Relaxed structures: AgTi on amorphous SiO2

The learned potential PET-MAD made the oxide and the electrode by melting and quenching. DFT then relaxed the atoms toward forces of 0.1 eV/Å.

A periodic stack of oxide and electrode (Ag35O68Si34Ti35), relaxed in r2SCAN:
172
Lattice="10.5 0 0 0 10.5 0 0 0 25.7552" pbc="T T T"
O 2.172 3.051 0
Si 5.611 0.849 0.053
Si 2.404 7.152 0.236
O 6.675 7.448 0.248
O 9.131 8.636 0.278
Si 5.239 8.261 0.37
O 4.184 1.464 0.461
O 1.949 5.606 0.478
O 8.552 2.954 0.679
Si 8.077 7.723 1.07
O 6.695 1.119 1.222
Si 3.035 2.355 1.153
O 2.03 8.176 1.435
O 8.901 6.419 1.645
Si 8.002 1.87 1.816
O 4.921 8.536 1.93
O 1.963 1.465 1.969
O 9.108 0.74 2.216
O 3.709 3.419 2.189
O 7.575 8.515 2.382
Si 6.086 8.642 3.011
Si 1.79 8.717 2.964
O 0.21 9.193 2.981
O 7.556 2.557 3.234
Si 9.196 6.035 3.189
Si 1.93 1.069 3.543
O 2.567 10.051 3.53
Si 9.787 10.455 3.486
O 10.395 4.962 3.652
Si 3.751 3.459 3.816
O 6.088 10.063 3.754
O 7.822 5.519 3.889
O 2.382 7.486 3.855
O 5.842 7.419 4.013
O 0.408 0.981 4.117
O 2.739 2.258 4.32
O 3.406 4.971 4.316
O 9.82 7.146 4.266
O 5.214 3.043 4.351
Si 6.739 2.613 4.648
O 8.637 10.06 4.594
Si 2.93 6.405 4.943
Si 0.035 5.874 5.072
Si 7.06 10.18 5.057
O 6.83 1.22 5.512
Si 7.811 5.244 5.508
Si 5.76 7.455 5.624
O 7.364 3.703 5.676
O 1.503 6.042 5.727
O 4.155 7.062 5.845
O 6.468 8.937 6.012
O 9.345 5.393 6.101
O 6.738 6.273 6.193
Ag 3.71 2.611 7.236
Ag 0.798 2.493 7.342
Ag 3.794 10.335 7.788
Ag 8.439 1.879 8.014
Ag 1.024 7.323 8.616
Ag 2.015 4.628 8.68
Ti 0.157 0.178 8.761
Ag 7.906 9.065 8.852
Ag 6.297 6.576 9.137
Ag 4.735 4.125 9.333
Ag 5.559 1.262 9.489
Ti 2.551 1.682 9.479
Ag 9.027 6.104 9.523
Ti 2.33 9.397 9.847
Ti 10.387 3.007 10.032
Ag 5.095 8.957 10.019
Ag 7.402 3.45 10.166
Ti 8.63 0.729 10.501
Ti 3.585 6.472 10.491
Ti 10.128 8.688 10.575
Ti 0.933 5.842 11.054
Ti 0.791 0.653 11.239
Ti 2.42 3.71 11.284
Ti 7.557 7.884 11.496
Ti 6.006 5.655 11.68
Ti 3.618 0.496 11.85
Ti 4.985 2.936 11.825
Ti 8.852 4.947 12.003
Ag 6.356 10.492 12.04
Ag 2.154 8.283 12.275
Ti 5.026 7.987 12.741
Ti 7.853 2.17 12.815
Ti 0.014 2.729 12.791
Ag 9.992 7.377 13.037
Ag 9.147 10.04 12.952
Ti 3.57 5.518 13.102
Ag 0.856 5.087 13.722
Ag 2.721 2.793 13.845
Ag 6.206 4.127 13.883
Ag 1.38 0.096 14.01
Ti 7.453 6.795 14.112
Ag 5.049 1.345 14.157
Ti 8.899 3.798 14.636
Ag 3.882 9.387 14.81
Ti 6.887 9.65 14.794
Ag 1.727 7.59 14.899
Ti 9.55 1.159 15.28
Ti 4.857 6.518 15.278
Ti 9.353 8.714 15.443
Ti 7.054 2.026 15.803
Ti 0.841 3.238 15.922
Ti 2.537 5.229 15.902
Ti 4.598 3.578 16.033
Ti 9.847 5.941 15.997
Ag 2.894 1.217 16.199
Ag 7.021 4.989 16.332
Ti 7.125 7.671 16.727
Ag 1.196 9.541 16.725
Ag 5.399 0.292 17.012
Ti 8.215 0.065 17.345
Ti 8.919 3.142 17.251
Ag 4.476 8.239 17.368
Ag 0.442 1.4 17.893
Ag 2.115 6.999 17.854
Ag 2.711 3.393 17.991
Ag 9.824 7.71 18.01
Ti 4.894 5.566 18.067
Ti 6.123 3.071 18.176
Ag 0.387 4.859 18.349
Ag 8.164 5.498 18.699
O 3.056 10.147 19.529
Si 4.304 9.009 19.658
O 7.917 0.182 19.798
O 5.787 6.492 19.833
O 4.834 4.239 20.004
O 10.108 9.054 20.021
O 3.132 2.206 20.247
O 5.567 9.989 20.246
O 5.829 2.064 20.26
Si 6.553 0.652 20.647
Si 2.816 0.684 20.713
Si 8.665 9.516 20.68
Si 4.485 2.868 20.817
Si 5.447 5.481 20.985
O 1.282 0.535 21.188
O 3.91 8.407 21.206
O 7.615 8.422 21.227
Si 0.391 9.713 21.338
O 6.604 4.733 21.945
O 9.461 10.226 21.944
O 3.844 0.427 21.968
O 4.175 5.721 22.012
O 7.124 0.91 22.156
O 1.089 8.53 22.173
O 4.224 3.168 22.375
Si 4.184 9.384 22.464
Si 7.054 8.236 22.762
O 5.728 9.175 22.97
Si 3.947 4.587 23.163
O 6.542 6.806 23.226
Si 6.633 5.226 23.534
O 8.401 8.432 23.624
Si 7.566 1.323 23.673
O 8.561 2.605 23.748
Si 1.532 8.76 23.722
O 3.078 9.255 23.674
O 2.467 4.678 23.812
O 5.21 4.746 24.2
O 0.316 9.685 24.321
O 6.162 1.568 24.459
O 7.87 4.868 24.532
O 8.372 0.256 24.591
Si 9.232 9.402 24.61
O 1.539 7.459 24.651
O 10.453 4.195 24.937
Si 8.897 3.647 24.966
Si 1.572 4.414 25.17
O 5.43 9.755 25.528
O 3.994 7.356 25.619

A periodic stack of oxide and electrode (Ag35O68Si34Ti35), relaxed in r2SCAN:
172
Lattice="10.5 0 0 0 10.5 0 0 0 27.0837" pbc="T T T"
O 1.6 6.061 0.001
O 3.682 0.236 0.275
O 2.749 3.739 0.73
O 10.215 7.771 0.927
O 5.372 8.881 1.076
Si 0.648 6.486 1.252
Si 6.686 7.992 1.295
O 10.241 5.149 1.466
O 7.945 8.977 1.494
Si 4.268 9.944 1.536
O 10.14 10.275 1.882
O 1.682 1.531 1.983
Si 9.479 8.803 1.954
Si 2.422 2.986 2.149
O 3.04 9.087 2.137
O 9.833 2.521 2.294
O 4.969 0.53 2.509
Si 0.192 1.14 2.543
O 1.522 6.944 2.549
Si 10.323 4.039 2.649
O 6.458 7.037 2.585
O 3.735 2.743 3.036
O 1.407 3.911 3.012
Si 2.699 7.873 3.155
O 3.946 6.85 3.353
O 9.507 8.114 3.422
Si 4.49 1.481 3.718
O 9.509 4.716 3.826
Si 5.426 7.295 3.831
O 0.269 0.777 4.133
O 5.362 8.858 4.356
O 2.342 8.648 4.537
O 5.669 2.205 4.568
O 3.627 0.581 4.726
O 8.378 2.163 4.672
Si 9.127 8.089 4.998
O 7.245 4.455 5.082
Si 6.965 2.846 5.193
Si 8.809 4.978 5.235
O 5.981 6.77 5.269
O 7.727 8.784 5.301
Si 2.938 9.832 5.499
Si 0.221 0.117 5.604
O 9.084 6.546 5.569
O 10.17 9.104 5.717
Si 6.217 8.383 5.801
O 1.686 0.064 6.235
Si 8.953 2.383 6.215
O 9.525 3.924 6.314
O 9.915 1.163 6.601
O 3.734 9.178 6.732
O 7.381 2.443 6.787
Ti 5.104 9.375 7.938
Ag 7.446 8.05 8.643
Ag 10.066 0.015 8.879
Ag 4.726 1.563 8.913
Ag 4.428 4.531 8.964
Ag 8.7 5.598 8.993
Ag 7.256 0.361 9.05
Ag 2.525 10.024 9.199
Ag 6.922 3.356 9.323
Ag 2.247 2.564 9.539
Ti 3.893 7.365 9.476
Ag 0.668 8.025 10.124
Ag 10.424 3.848 10.345
Ti 6.419 6.259 10.618
Ag 2.368 5.319 10.718
Ti 5.575 9.006 10.687
Ti 8.599 9.268 10.898
Ag 8.869 1.671 11.076
Ti 0.719 0.406 11.305
Ti 3.529 0.874 11.359
Ag 6.167 1.356 11.477
Ti 4.896 3.858 11.524
Ag 9.182 6.606 11.491
Ag 7.878 4.195 11.774
Ti 2.711 8.81 11.874
Ti 4.476 6.859 12.112
Ti 1.945 2.769 12.365
Ag 1.178 6.598 12.806
Ti 6.963 7.919 12.845
Ti 10.27 9.004 12.978
Ag 10.308 4.165 13.123
Ti 4.898 9.859 13.297
Ti 7.68 10.381 13.278
Ti 1.958 0.313 13.646
Ag 3.297 4.729 13.574
Ti 6.25 5.381 13.748
Ti 10.025 1.347 13.82
Ti 4.382 2.044 13.767
Ag 7.335 2.478 13.766
Ti 9.064 6.504 14.295
Ti 3.219 7.505 14.401
Ti 1.742 2.731 15.223
Ti 0.809 8.403 15.338
Ag 8.543 8.979 15.347
Ti 1.179 5.479 15.428
Ti 5.602 8.041 15.43
Ti 9.114 3.993 15.473
Ti 6.044 0.346 15.636
Ti 3.406 9.984 15.657
Ti 4.299 5.187 15.902
Ag 6.226 3.291 16.011
Ti 0.745 0.599 16.284
Ti 7.213 6.133 16.298
Ag 8.625 1.317 16.389
Ti 9.743 6.32 16.892
Ag 3.747 1.991 16.991
Ti 2.899 7.431 16.99
Ti 0.308 3.281 17.484
Ti 7.135 8.974 17.55
Ag 9.862 9.039 17.838
Ag 2.562 4.732 17.889
Ag 8.076 4.01 18.057
Ag 4.657 9.707 18.056
Ag 6.455 1.404 18.181
Ag 5.349 6.846 18.212
Ag 1.951 9.709 18.28
Ag 5.23 4.091 18.447
Ag 0.925 6.829 18.938
Ag 8.18 6.832 19.008
O 0.344 2.926 19.823
Ag 3.378 7.822 19.81
O 2.623 1.766 20.651
Si 1.032 1.775 20.9
O 5.144 0.698 20.958
O 6.286 5.378 21.01
O 0.438 0.268 21.069
O 8.75 3.927 21.174
Si 10.37 3.879 21.173
O 0.158 7.986 21.31
Si 4.04 1.864 21.403
O 4.648 3.348 21.394
O 0.411 5.342 21.671
Si 7.699 5.005 21.794
O 8.552 6.357 22.05
Si 0.34 9.456 22.042
O 0.588 2.762 22.138
Si 5.41 4.549 22.162
Si 10.152 6.696 22.185
Si 5.058 0.063 22.484
O 4.335 9.119 22.623
O 3.957 1.241 22.925
O 1.699 9.378 22.926
O 6.826 4.237 22.982
O 9.492 9.486 22.98
O 4.337 5.289 23.081
O 6.422 0.151 23.335
Si 3.062 8.875 23.638
O 10.343 7.172 23.751
O 3.009 7.308 24.03
Si 9.398 8.431 24.254
O 0.03 1.431 24.382
Si 4.054 6.133 24.442
O 7.99 7.708 24.582
O 5.463 6.809 24.882
Si 6.511 0.256 24.97
O 3.349 9.726 24.97
O 7.984 0.825 25.376
Si 9.6 0.578 25.473
O 5.215 1.113 25.457
O 2.51 1.628 25.538
O 3.412 5.124 25.542
Si 6.651 7.712 25.505
O 9.824 9.445 25.465
Si 0.966 2.097 25.598
O 6.259 9.279 25.57
Si 3.7 0.571 25.802
O 1.095 3.713 25.788
Si 2.217 4.65 26.556
O 10.444 1.333 26.692
O 6.923 7.16 27.001

A periodic stack of oxide and electrode (Ag35O68Si34Ti35), relaxed in r2SCAN:
172
Lattice="10.5 0 0 0 10.5 0 0 0 27.0004" pbc="T T T"
Si 3.63 4.888 0.038
Si 2.317 9.081 0.338
O 1.274 1.588 0.443
O 2.056 5.07 0.438
Si 0.989 6.303 0.469
O 1.808 7.641 0.812
O 4.44 4.042 1.196
O 6.926 7.731 1.225
Si 4.544 2.404 1.357
O 10.351 6.163 1.605
O 2.392 10.046 1.632
Si 1.898 1.075 1.864
O 5.791 1.705 2.124
O 3.203 1.975 2.172
O 7.568 10.104 2.367
Si 7.393 8.473 2.579
Si 6.798 0.867 3.08
O 0.805 1.148 3.065
Si 9.971 6.594 3.113
O 8.806 7.772 3.098
O 6.064 8.296 3.526
O 7.762 2.021 3.698
O 9.382 5.269 3.836
O 0.896 6.861 3.917
O 6.1 0.169 4.38
O 3.699 9.909 4.4
Si 5.233 9.285 4.527
Si 0.535 1.61 4.605
O 0.561 3.241 4.591
Si 10.042 4.426 5.046
O 5.115 3.893 5.053
Si 8.224 2.201 5.242
O 2.81 5.094 5.24
O 9.57 1.24 5.288
Si 1.647 6.284 5.275
O 1.712 0.929 5.484
Si 3.166 0.257 5.709
O 8.757 3.677 5.704
O 2.404 7.539 5.916
O 5.093 8.418 5.878
O 4.247 1.443 5.983
O 0.383 5.465 5.997
Si 5.311 2.629 6.12
Si 4.185 4.82 6.077
O 6.855 2.096 6.166
Si 3.763 7.977 6.809
O 4.447 6.191 6.899
O 3.174 9.732 6.986
O 4.632 3.645 7.303
Ag 9.417 7.941 8.042
Ag 8.086 3.751 8.235
Ag 7.074 6.355 8.54
Ag 10.407 2.309 8.915
Ti 4.163 6.549 8.968
Ag 6.13 8.898 8.953
Ti 3.228 9.133 9.016
Ag 0.548 10.052 8.992
Ag 8.343 0.143 9.144
Ti 10.3 5.323 9.102
Ag 5.668 1.093 9.295
Ti 5.316 3.992 9.376
Ag 2.295 4.299 9.383
Ti 1.313 7.361 9.476
Ag 2.502 1.413 10.096
Ti 7.63 2.589 10.616
Ti 8.234 5.306 10.629
Ag 8.734 8.084 10.641
Ti 5.912 7.459 11.219
Ti 0.283 3.502 11.265
Ag 4.486 10.015 11.281
Ag 9.954 0.682 11.512
Ag 3.236 7.34 11.521
Ti 1.359 9.212 11.495
Ti 4.804 2.307 11.558
Ti 0.302 6.241 11.807
Ti 3.162 4.727 11.881
Ti 5.913 4.69 11.945
Ti 7.309 10.451 11.868
Ag 2.347 1.857 12.879
Ag 8.854 4.335 13.042
Ti 7.433 6.593 13.184
Ag 9.525 8.725 13.155
Ag 7.066 2.394 13.293
Ag 3.329 9.262 13.563
Ag 10.27 2.139 13.753
Ti 4.796 6.543 13.805
Ti 6.304 8.927 13.83
Ag 5.033 0.756 13.897
Ti 1.147 4.624 13.945
Ti 1.777 7.151 14.074
Ti 4.278 3.382 14.186
Ti 0.948 10.3 14.304
Ag 8.448 0.341 14.652
Ti 9.521 6.43 14.664
Ti 6.473 4.57 15.279
Ti 1.706 2.81 15.714
Ti 9.076 3.375 15.732
Ti 3.353 5.462 15.682
Ti 6.477 1.974 15.914
Ti 6.565 7.145 15.901
Ti 3.275 0.642 15.957
Ti 3.964 8.321 16.004
Ag 8.976 8.649 16.235
Ti 0.623 5.615 16.444
Ag 1.219 8.37 16.4
Ag 6.338 9.798 16.491
Ti 0.376 0.587 16.828
Ti 4.379 3.208 16.927
Ag 8.413 5.617 17.288
Ag 8.393 0.856 17.586
Ag 5.442 5.608 17.896
Ag 10.301 3.374 18.051
Ti 7.085 3.26 18.24
Ag 5.081 0.867 18.329
Ag 2.526 4.806 18.266
Ag 2.721 9.679 18.288
Ag 2.417 1.96 18.405
Ag 5.167 8.288 18.495
Si 10.306 0.552 19.666
Ag 4.571 3.46 19.665
O 7.233 2.36 19.942
O 0.505 2.067 20.16
O 0.853 9.862 20.297
O 9.01 0.533 20.724
O 1.151 7.12 20.662
O 1.674 4.397 20.94
O 6.428 10.441 20.922
Si 7.544 1.178 20.996
Si 0.954 8.622 21.334
Si 0.918 2.985 21.407
Si 1.697 5.902 21.608
O 4.868 8.447 21.997
O 3.198 6.345 22.073
O 10.062 8.578 22.117
Si 6.088 9.491 22.214
O 10.167 3.492 22.333
O 2.247 8.768 22.343
O 1.857 2.084 22.387
O 7.434 1.704 22.561
O 7.44 8.674 22.58
Si 3.536 7.823 22.699
O 0.726 5.817 22.916
Si 8.924 8.623 23.224
O 5.666 10.498 23.425
Si 0.11 4.462 23.573
Si 6.542 1.308 23.859
Si 1.805 2.201 24.007
O 9.031 7.309 24.133
O 9.171 9.914 24.163
O 1.334 3.723 24.346
O 3.759 7.645 24.299
O 5.638 2.544 24.38
O 3.22 1.771 24.605
O 9.393 4.794 24.57
O 0.743 1.253 24.744
O 7.337 0.894 25.204
Si 9.31 6.247 25.293
Si 4.379 2.555 25.389
Si 8.515 10.373 25.568
O 3.863 4.055 25.669
O 5.989 7.865 25.679
Si 4.397 7.679 25.789
O 0.229 6.463 26.05
Si 0.61 0.703 26.251
O 8.083 6.371 26.334
O 1.262 9.721 26.293
O 8.137 9.052 26.393
O 9.534 0.652 26.535
O 3.753 8.914 26.617
O 4.196 6.353 26.698
Si 7.264 7.735 26.655
O 4.618 1.836 26.829

A periodic stack of oxide and electrode (Ag35O68Si34Ti35), relaxed in r2SCAN:
172
Lattice="10.5 0 0 0 10.5 0 0 0 26.0565" pbc="T T T"
O 4.132 8.802 0.007
O 7.032 5.099 0.335
Si 8.334 4.133 0.393
Si 5.488 5.518 0.635
O 1.119 2.958 0.738
O 9.702 4.881 0.839
O 3.636 2.119 0.917
O 9.759 9.67 1.204
O 1.721 5.444 1.392
O 8.13 2.933 1.47
Si 0.57 4.299 1.472
O 5.333 6.895 1.488
Si 4.336 8.168 1.494
O 4.864 4.367 1.579
Si 4.501 2.877 2.045
O 2.903 7.724 2.092
O 0.249 7.449 2.169
O 5.857 2.026 2.253
Si 1.685 6.728 2.386
O 4.954 9.345 2.411
Si 10.119 8.877 2.563
Si 7.335 2.43 2.783
O 0.299 4.051 3.064
O 3.569 3.001 3.364
O 8.737 8.816 3.403
O 0.753 9.553 3.499
O 8.18 1.253 3.559
O 7.12 3.594 3.908
O 1.702 6.139 3.908
O 7.98 6.306 3.862
O 1.445 1.456 4.002
Si 5.231 9.541 3.977
Si 7.835 7.877 4.338
O 5.657 0.553 4.388
Si 0.846 4.839 4.383
O 6.346 8.465 4.449
Si 2.566 2.514 4.519
Si 0.903 0.101 4.711
O 3.845 9.4 4.809
Si 8.611 1.087 5.142
O 1.814 3.799 5.175
O 10.102 5.306 5.311
O 9.957 0.293 5.37
Si 8.613 5.932 5.355
Si 7.339 3.461 5.517
O 3.406 1.658 5.599
O 8.711 2.6 5.73
O 8.5 7.509 5.824
Si 3.439 0.038 5.925
Si 5.977 0.951 5.95
O 1.84 10.189 5.995
O 7.487 0.338 6.076
O 6.11 2.572 6.129
O 7.599 4.925 6.135
O 4.838 0.164 6.84
Ag 0.461 3.542 8.135
Ag 4.803 7.976 8.291
Ag 1.213 6.536 8.433
Ag 0.636 0.561 8.693
Ag 4.573 4.881 8.712
Ag 2.934 2.492 8.819
Ag 7.16 9.598 8.783
Ag 5.523 1.463 9.392
Ag 9.437 7.987 9.481
Ag 2.416 8.92 9.526
Ag 6.92 3.941 9.96
Ti 8.509 1.366 10.078
Ti 9.7 5.042 10.082
Ag 6.779 6.836 10.085
Ti 2.029 4.712 10.317
Ti 3.977 6.799 10.583
Ti 0.402 2.441 10.758
Ti 5.062 9.529 10.806
Ag 2.806 0.795 10.98
Ti 4.333 3.419 11.209
Ti 1.017 7.062 11.196
Ti 0.219 9.867 11.173
Ti 7.832 9.322 11.353
Ti 6.421 1.473 11.988
Ti 8.542 3.533 12.047
Ti 8.718 6.565 12.142
Ti 0.399 4.801 12.483
Ti 9.222 1.017 12.604
Ag 6.177 4.971 12.586
Ti 5.588 7.659 12.647
Ti 2.922 8.581 12.571
Ti 3.14 5.532 12.704
Ti 2.185 2.882 12.958
Ti 4.154 0.48 13.327
Ag 9.571 8.831 13.573
Ag 1.228 0.303 13.669
Ti 6.789 9.895 13.848
Ti 4.674 3.121 14.022
Ag 1.199 7.181 14.151
Ag 7.428 2.288 14.388
Ag 10.387 2.687 14.619
Ag 7.317 7.153 14.695
Ag 9.523 5.449 14.763
Ag 4.761 5.84 14.992
Ti 4.574 8.716 15.022
Ti 2.144 4.599 15.119
Ti 8.855 0.214 15.482
Ti 2.813 1.899 15.519
Ag 7.099 4.519 15.82
Ti 5.34 0.818 15.865
Ti 2.352 9.792 16.048
Ti 2.748 7.104 16.516
Ag 10.383 8.5 16.455
Ti 6.975 9.076 16.57
Ti 4.617 3.485 16.789
Ag 9.72 3.937 17.106
Ag 0.448 1.131 17.164
Ag 7.661 2.068 17.179
Ag 8.519 6.646 17.245
Ag 1.902 3.721 17.602
Ti 5.719 6.186 17.609
Ti 4.318 8.848 17.703
Ag 0.662 6.241 18.064
Ti 3.254 1.108 18.245
Ag 8.831 10.128 18.274
Ag 5.964 0.485 18.614
Ti 1.639 9.069 18.611
O 6.937 5.594 18.944
Si 4.426 3.924 19.179
Ag 3.259 6.673 19.157
Ag 6.746 8.374 19.271
O 2.297 1.627 19.884
O 8.35 3.56 20.06
O 3.07 4.154 20.157
Si 7.049 4.577 20.183
O 5.663 3.756 20.311
Ag 4.141 9.342 20.262
O 0.503 3.498 20.579
O 0.624 9.301 20.601
O 9.687 1.242 20.72
Si 2.072 2.992 20.7
Si 9.545 2.881 20.913
O 9.334 7.078 21.134
Si 10.48 0.109 21.526
O 7.231 5.495 21.525
Si 10.35 8.209 21.653
Si 8.269 6.465 22.244
O 2.378 2.89 22.304
O 9.563 9.506 22.325
O 9.168 3.1 22.473
O 1.013 0.7 22.613
O 0.819 7.503 22.732
O 7.644 7.785 22.929
O 3.043 5.276 23.083
O 9.039 5.626 23.385
Si 2.19 3.954 23.482
Si 9.512 4.104 23.685
O 4.148 7.578 23.662
O 0.62 4.17 23.841
O 5.833 9.6 23.883
Si 1.296 0.271 24.161
Si 7.178 8.663 24.188
O 1.968 9.305 24.174
Si 3.504 6.23 24.292
Si 1.199 7.879 24.274
Si 4.961 8.487 24.716
O 2.87 3.602 24.909
O 10.404 0.264 24.973
O 2.255 1.208 25.005
O 8.691 3.561 24.971
O 2.107 6.752 24.97
O 8.203 9.501 25.066
O 6.33 7.666 25.172
O 10.391 8.111 25.195
O 4.551 5.634 25.366
Si 9.686 9.502 25.659
Si 2.441 2.475 25.969

A periodic stack of oxide and electrode (Ag35O68Si34Ti35), relaxed in r2SCAN:
172
Lattice="10.5 0 0 0 10.5 0 0 0 26.4844" pbc="T T T"
Si 1.132 5.724 0.246
O 1.81 1.486 0.378
Si 0.839 2.794 0.55
O 7.917 9.139 0.671
O 5.179 7.634 0.809
O 1.28 4.278 0.987
O 1.28 9.47 1.04
Si 5.899 4.739 1.313
O 0.869 6.869 1.364
O 7.174 5.794 1.549
O 10.233 2.35 1.667
O 4.464 5.386 1.728
Si 1.501 8.198 2.042
Si 4.465 6.994 2.11
O 3.049 7.763 2.339
Si 7.839 9.371 2.254
O 6.503 3.733 2.491
O 6.338 10.026 2.481
O 9.214 10.175 2.626
O 9.196 4.46 2.746
Si 7.66 4.876 2.83
Si 9.954 3.089 3.074
O 7.83 8.083 3.252
O 5.371 7.117 3.438
O 0.732 8.67 3.412
Si 10.42 10.055 3.729
O 1.069 0.75 3.816
O 0.867 3.357 3.833
Si 5.68 10.357 3.915
O 4.408 0.865 3.963
O 9.039 2.207 4.093
O 7.429 5.659 4.212
Si 6.832 7.17 4.163
O 6.935 0.57 4.665
Si 1.319 2.098 4.752
O 5.2 9.2 4.942
O 9.622 10.293 5.155
O 2.805 2.373 5.285
Si 3.956 1.261 5.492
Si 9.339 1.382 5.481
O 6.847 7.599 5.735
O 0.265 1.979 6.008
Si 6.714 0.953 6.21
O 5.339 1.851 6.232
O 3.396 0.094 6.442
Si 5.648 8.565 6.451
O 8.136 1.661 6.558
O 6.496 10.058 7.041
Ag 9.073 8.303 7.799
Ag 10.009 5.508 7.863
Ag 7.212 6.071 7.954
Ti 3.265 9.758 8.108
Ag 4.701 4.631 8.206
Ag 1.892 7.155 8.188
Ag 2.01 4.3 8.542
Ag 4.751 1.711 8.695
Ti 4.617 7.573 8.704
Ag 10.082 2.825 8.828
Ag 0.584 9.839 8.851
Ti 6.092 9.771 9.093
Ag 8.663 0.415 9.326
Ti 7.136 3.245 9.288
Ag 2.122 1.499 9.607
Ag 10.316 7.302 10.054
Ag 7.554 7.836 10.184
Ti 8.779 4.984 10.286
Ti 6.037 5.521 10.396
Ag 2.272 8.597 10.672
Ti 4.526 3.259 10.795
Ti 2.598 5.921 10.892
Ti 4.179 0.161 10.996
Ti 6.702 1.27 11.045
Ag 1.192 3.572 11.091
Ag 4.802 7.711 11.362
Ag 9.297 2.131 11.596
Ag 9.132 9.564 11.789
Ag 1.198 0.173 11.98
Ti 6.987 3.825 12.23
Ti 6.421 9.549 12.356
Ti 7.459 6.474 12.637
Ag 2.993 2.295 12.709
Ag 9.861 4.782 12.656
Ti 0.136 7.364 12.743
Ti 4.517 5.141 12.835
Ti 5.67 1.696 13.277
Ti 2.759 7.642 13.401
Ti 1.925 5.049 13.468
Ti 8.204 0.611 13.95
Ag 0.581 2.038 13.928
Ag 3.564 10.296 13.867
Ag 5.367 7.589 14.12
Ti 8.293 8.439 14.291
Ti 8.737 3.282 14.519
Ti 0.523 9.723 14.503
Ti 6.405 4.713 14.984
Ti 8.967 5.978 15.014
Ti 4.081 3.154 15.07
Ti 6.038 10.024 15.207
Ti 1.031 7.171 15.296
Ti 3.592 5.809 15.587
Ag 0.636 4.274 15.756
Ti 6.823 2.109 15.865
Ag 2.185 0.926 16.128
Ti 3.217 8.523 16.225
Ag 9.816 1.588 16.407
Ti 6.55 7.055 16.379
Ti 8.374 9.781 16.526
Ti 8.125 4.358 17.101
Ag 9.353 7.211 17.313
Ag 0.728 9.245 17.281
Ag 4.64 1.359 17.376
Ag 2.743 3.509 17.372
Ti 5.402 4.314 17.365
Ti 1.609 6.254 17.842
Ag 5.845 9.312 17.893
Ag 7.373 1.29 18.317
Ag 4.308 6.87 18.27
O 0.959 4.706 18.756
Ag 7.033 6.544 18.9
O 8.986 3.837 19.069
O 1.039 2.252 19.507
Si 0.135 3.601 19.539
Si 2.337 6.527 20.376
Si 8.609 4.296 20.666
O 2.479 0.211 20.764
O 8.639 5.914 20.844
Si 1.464 1.491 20.9
O 3.098 5.156 21.002
O 0.812 6.396 21.045
O 2.907 7.978 21.001
O 9.581 8.364 20.952
O 10.102 3.766 21.111
O 0.018 0.74 21.225
O 7.298 3.617 21.287
Si 9.848 6.844 21.515
Si 2.462 9.358 21.701
Si 10.05 9.743 21.725
O 2.199 2.676 21.813
O 4.749 3.274 22.039
Si 3.241 3.954 22.091
Si 6.299 2.988 22.44
O 0.955 9.213 22.354
O 8.664 10.023 22.497
O 6.727 1.411 22.645
O 3.37 9.646 23.012
O 9.685 6.559 23.11
Si 7.966 0.654 23.395
O 3.015 4.739 23.533
O 9.123 1.745 23.756
O 6.582 3.702 23.839
O 2.379 7.432 23.995
Si 2.792 8.986 24.378
Si 3.129 6.054 24.491
Si 9.304 6.474 24.688
O 4.672 6.461 24.808
O 7.622 10.415 24.803
O 8.072 5.444 24.98
O 1.642 9.935 25.013
O 9.032 8.025 25.096
O 6.498 8.174 25.119
Si 9.446 1.987 25.321
Si 7.25 4.069 25.252
O 3.972 8.928 25.47
O 0.184 2.996 25.554
O 10.495 5.888 25.604
Si 7.809 8.977 25.564
Si 5.078 7.769 25.694
O 8.136 2.823 25.851
O 10.013 0.581 26.018
O 2.544 5.814 25.973
O 5.995 4.226 26.282
Si 1.064 0.094 26.375
